Relaxed structures from a DFT study of N2H4 adsorbed on Si(100)-(2×1), with one Cl on each dimer atom

They can include metastable forms and reference structures, such as a clean host or a free molecule. Learned potentials proposed many of the starting structures, and made any amorphous part.

A slab (Cl8H20N2Si56), relaxed in r2SCAN+rVV10 with the first 32 atoms held:
86
Lattice="10.8715 0 0 0 10.8715 0 0 0 28" pbc="T T F"
H 0.805 0.805 5.004
H 6.24 0.804 5
H 1.913 1.913 5.004
H 7.35 1.914 5
H 3.523 3.523 5.004
H 8.958 3.522 5
H 4.63 4.63 5.004
H 10.068 4.632 5
H 0.804 6.24 5
H 6.241 6.241 5.004
H 7.348 7.348 5.004
H 1.914 7.35 5
H 3.522 8.958 5
H 8.959 8.959 5.004
H 4.632 10.068 5
H 10.066 10.066 5.004
Si 0 0 5.927
Si 5.436 0 5.927
Si 2.718 2.718 5.927
Si 8.154 2.718 5.927
Si 0 5.436 5.927
Si 5.436 5.436 5.927
Si 2.718 8.154 5.927
Si 8.154 8.154 5.927
Si 4.077 1.359 7.286
Si 9.513 1.359 7.286
Si 1.359 4.077 7.286
Si 6.795 4.077 7.286
Si 4.077 6.795 7.286
Si 9.513 6.795 7.286
Si 1.359 9.513 7.286
Si 6.795 9.513 7.286
Si 8.137 0.018 8.645
Si 5.457 2.696 8.636
Si 10.851 2.742 8.645
Si 8.179 5.418 8.637
Si 2.692 5.462 8.646
Si 0.023 8.131 8.647
Si 5.411 8.177 8.645
Si 2.737 10.847 8.639
Si 1.359 1.353 9.921
Si 4.08 4.079 9.913
Si 6.805 6.8 9.917
Si 9.518 9.51 9.934
Si 6.791 1.357 10.066
Si 9.526 4.1 10.076
Si 1.359 6.801 10.092
Si 4.051 9.497 10.079
Si 2.724 2.713 11.23
Si 5.449 5.434 11.225
Si 8.162 8.146 11.258
Si 0.016 10.86 11.259
Si 8.158 2.734 11.439
Si 5.414 10.865 11.445
Si 0.004 5.454 11.504
Si 2.712 8.14 11.515
Si 9.56 1.309 12.683
Si 4.019 1.428 12.707
Si 1.445 4.003 12.714
Si 6.745 4.145 12.697
Si 4.141 6.668 12.725
Si 6.823 9.445 12.692
Si 9.459 6.886 12.781
Si 1.275 9.562 12.786
Si 2.215 0.52 13.927
Si 0.49 2.213 13.889
Si 4.924 3.259 13.871
Si 7.639 5.942 13.931
Si 5.921 7.64 13.907
Si 8.578 10.43 13.886
Si 10.281 8.743 14.002
Si 3.11 4.981 14.062
Cl 1.83 6.702 14.855
Cl 8.016 0.15 15.78
Cl 5.53 2.646 15.795
Cl 0.009 2.762 15.846
Cl 2.707 0.122 15.9
Cl 8.069 5.433 15.892
Cl 5.427 8.144 15.861
N 2.946 4.433 15.962
H 3.239 3.463 16.109
Cl 10.446 8.536 16.052
H 1.965 4.489 16.238
H 4.682 5.057 16.709
H 3.495 6.186 16.711
N 3.7 5.212 16.93

A slab (Cl8H20N2Si56), relaxed in r2SCAN+rVV10 with the first 32 atoms held:
86
Lattice="10.8715 0 0 0 10.8715 0 0 0 28" pbc="T T F"
H 0.805 0.805 5.004
H 6.24 0.804 5
H 1.913 1.913 5.004
H 7.35 1.914 5
H 3.523 3.523 5.004
H 8.958 3.522 5
H 4.63 4.63 5.004
H 10.068 4.632 5
H 0.804 6.24 5
H 6.241 6.241 5.004
H 7.348 7.348 5.004
H 1.914 7.35 5
H 3.522 8.958 5
H 8.959 8.959 5.004
H 4.632 10.068 5
H 10.066 10.066 5.004
Si 0 0 5.927
Si 5.436 0 5.927
Si 2.718 2.718 5.927
Si 8.154 2.718 5.927
Si 0 5.436 5.927
Si 5.436 5.436 5.927
Si 2.718 8.154 5.927
Si 8.154 8.154 5.927
Si 4.077 1.359 7.286
Si 9.513 1.359 7.286
Si 1.359 4.077 7.286
Si 6.795 4.077 7.286
Si 4.077 6.795 7.286
Si 9.513 6.795 7.286
Si 1.359 9.513 7.286
Si 6.795 9.513 7.286
Si 8.134 0.021 8.644
Si 5.465 2.691 8.647
Si 10.844 2.741 8.64
Si 8.171 5.415 8.644
Si 2.699 5.456 8.64
Si 0.021 8.134 8.642
Si 5.416 8.174 8.642
Si 2.738 10.855 8.641
Si 1.349 1.359 9.918
Si 4.086 4.079 9.919
Si 6.794 6.797 9.929
Si 9.516 9.518 9.926
Si 6.809 1.36 10.089
Si 9.495 4.063 10.077
Si 1.357 6.79 10.069
Si 4.084 9.521 10.069
Si 2.713 2.724 11.226
Si 8.162 8.153 11.245
Si 10.869 0.007 11.252
Si 5.445 5.426 11.258
Si 2.719 8.166 11.446
Si 8.169 2.698 11.515
Si 10.85 5.429 11.451
Si 5.459 10.86 11.482
Si 4.001 1.422 12.705
Si 1.403 4.015 12.696
Si 4.143 6.759 12.695
Si 9.452 6.857 12.712
Si 1.284 9.559 12.697
Si 9.601 1.263 12.785
Si 6.729 4.131 12.769
Si 6.906 9.439 12.753
Si 2.225 0.469 13.909
H 6.686 1.316 13.864
Si 0.552 2.205 13.933
Si 4.819 3.289 13.908
Si 3.155 5.007 13.886
Si 7.652 5.952 13.939
Si 5.936 7.655 13.925
Si 10.359 8.656 13.915
Si 8.596 10.428 14.128
N 7.238 1.057 14.683
N 7.963 2.22 15.094
H 6.588 0.726 15.401
H 7.343 2.835 15.617
H 8.687 1.906 15.736
Cl 0.233 7.917 15.702
Cl 2.716 5.491 15.835
Cl 2.75 10.825 15.839
Cl 0.215 2.718 15.916
Cl 8.13 5.502 15.904
Cl 5.446 8.193 15.861
Cl 5.008 2.897 15.962
Cl 8.772 10.261 16.253

A slab (Cl8H20N2Si56), relaxed in r2SCAN+rVV10 with the first 32 atoms held:
86
Lattice="10.8715 0 0 0 10.8715 0 0 0 28" pbc="T T F"
H 0.805 0.805 5.004
H 6.24 0.804 5
H 1.913 1.913 5.004
H 7.35 1.914 5
H 3.523 3.523 5.004
H 8.958 3.522 5
H 4.63 4.63 5.004
H 10.068 4.632 5
H 0.804 6.24 5
H 6.241 6.241 5.004
H 7.348 7.348 5.004
H 1.914 7.35 5
H 3.522 8.958 5
H 8.959 8.959 5.004
H 4.632 10.068 5
H 10.066 10.066 5.004
Si 0 0 5.927
Si 5.436 0 5.927
Si 2.718 2.718 5.927
Si 8.154 2.718 5.927
Si 0 5.436 5.927
Si 5.436 5.436 5.927
Si 2.718 8.154 5.927
Si 8.154 8.154 5.927
Si 4.077 1.359 7.286
Si 9.513 1.359 7.286
Si 1.359 4.077 7.286
Si 6.795 4.077 7.286
Si 4.077 6.795 7.286
Si 9.513 6.795 7.286
Si 1.359 9.513 7.286
Si 6.795 9.513 7.286
Si 8.132 0.022 8.643
Si 5.458 2.696 8.642
Si 10.85 2.74 8.643
Si 8.176 5.414 8.643
Si 2.696 5.458 8.642
Si 0.022 8.132 8.643
Si 5.414 8.176 8.643
Si 2.74 10.85 8.643
Si 1.359 1.359 9.922
Si 4.076 4.077 9.921
Si 6.795 6.795 9.922
Si 9.513 9.513 9.922
Si 6.795 1.359 10.077
Si 9.513 4.076 10.077
Si 1.359 6.795 10.077
Si 4.077 9.513 10.077
Si -0.001 0.001 11.244
Si 2.718 2.718 11.244
Si 5.434 5.436 11.243
Si 8.154 8.155 11.244
Si 5.436 0.001 11.474
Si 8.155 2.716 11.473
Si 0.002 5.434 11.473
Si 2.718 8.154 11.473
Si 9.582 1.295 12.727
Si 4.01 1.424 12.725
Si 1.425 4.009 12.725
Si 6.727 4.139 12.72
Si 4.14 6.728 12.725
Si 9.449 6.859 12.722
Si 6.861 9.449 12.726
Si 1.295 9.58 12.723
Si 2.212 0.506 13.939
Si 0.502 2.218 13.948
Si 4.931 3.221 13.936
Si 3.22 4.932 13.94
Si 7.645 5.94 13.925
Si 5.937 7.652 13.935
Si 10.369 8.658 13.932
Si 8.659 10.369 13.939
Cl 2.715 0.003 15.871
Cl 0.008 2.718 15.879
Cl 5.435 2.724 15.87
Cl 2.722 5.419 15.876
Cl 8.143 5.438 15.864
Cl 5.447 8.139 15.874
Cl 0.008 8.159 15.869
Cl 8.168 10.861 15.877
H 0.07 5.32 17.089
N 10.809 5.439 18.087
H 10.248 6.277 18.212
H 9.115 4.378 18.511
N 10.125 4.273 18.562
H 10.371 4.154 19.536

A slab (Cl8H20N2Si56), relaxed in r2SCAN+rVV10 with the first 32 atoms held:
86
Lattice="10.8715 0 0 0 10.8715 0 0 0 28" pbc="T T F"
H 0.805 0.805 5.004
H 6.24 0.804 5
H 1.913 1.913 5.004
H 7.35 1.914 5
H 3.523 3.523 5.004
H 8.958 3.522 5
H 4.63 4.63 5.004
H 10.068 4.632 5
H 0.804 6.24 5
H 6.241 6.241 5.004
H 7.348 7.348 5.004
H 1.914 7.35 5
H 3.522 8.958 5
H 8.959 8.959 5.004
H 4.632 10.068 5
H 10.066 10.066 5.004
Si 0 0 5.927
Si 5.436 0 5.927
Si 2.718 2.718 5.927
Si 8.154 2.718 5.927
Si 0 5.436 5.927
Si 5.436 5.436 5.927
Si 2.718 8.154 5.927
Si 8.154 8.154 5.927
Si 4.077 1.359 7.286
Si 9.513 1.359 7.286
Si 1.359 4.077 7.286
Si 6.795 4.077 7.286
Si 4.077 6.795 7.286
Si 9.513 6.795 7.286
Si 1.359 9.513 7.286
Si 6.795 9.513 7.286
Si 8.132 0.022 8.643
Si 5.458 2.697 8.643
Si 10.85 2.74 8.642
Si 8.176 5.414 8.643
Si 2.696 5.458 8.643
Si 0.022 8.132 8.643
Si 5.415 8.175 8.643
Si 2.74 10.85 8.643
Si 1.358 1.359 9.921
Si 4.077 4.077 9.922
Si 6.795 6.795 9.923
Si 9.513 9.513 9.922
Si 6.795 1.36 10.077
Si 9.513 4.077 10.078
Si 1.359 6.795 10.078
Si 4.077 9.512 10.076
Si 0 0 11.245
Si 2.716 2.719 11.242
Si 5.436 5.436 11.245
Si 8.155 8.153 11.244
Si 5.437 -0.001 11.471
Si 8.155 2.718 11.475
Si 0 5.436 11.475
Si 2.718 8.154 11.474
Si 9.579 1.293 12.727
Si 4.008 1.422 12.719
Si 1.425 4.011 12.726
Si 6.732 4.143 12.726
Si 4.141 6.729 12.725
Si 9.447 6.861 12.726
Si 6.863 9.449 12.723
Si 1.293 9.578 12.725
Si 2.214 0.504 13.939
Si 0.503 2.216 13.939
Si 4.93 3.219 13.927
Si 3.221 4.933 13.942
Si 7.647 5.943 13.939
Si 5.937 7.655 13.933
Si 10.37 8.655 13.941
Si 8.659 10.367 13.94
Cl 2.71 0.009 15.874
Cl 0.01 2.716 15.873
Cl 5.43 2.686 15.859
Cl 2.75 5.412 15.883
Cl 8.139 5.458 15.881
Cl 0 8.154 15.871
Cl 5.442 8.171 15.866
Cl 8.165 10.861 15.876
H 5.215 5.975 17.578
H 6.109 4.659 17.919
H 4.044 3.863 18.186
N 5.457 5.328 18.318
N 4.244 4.693 18.739
H 4.378 4.397 19.697
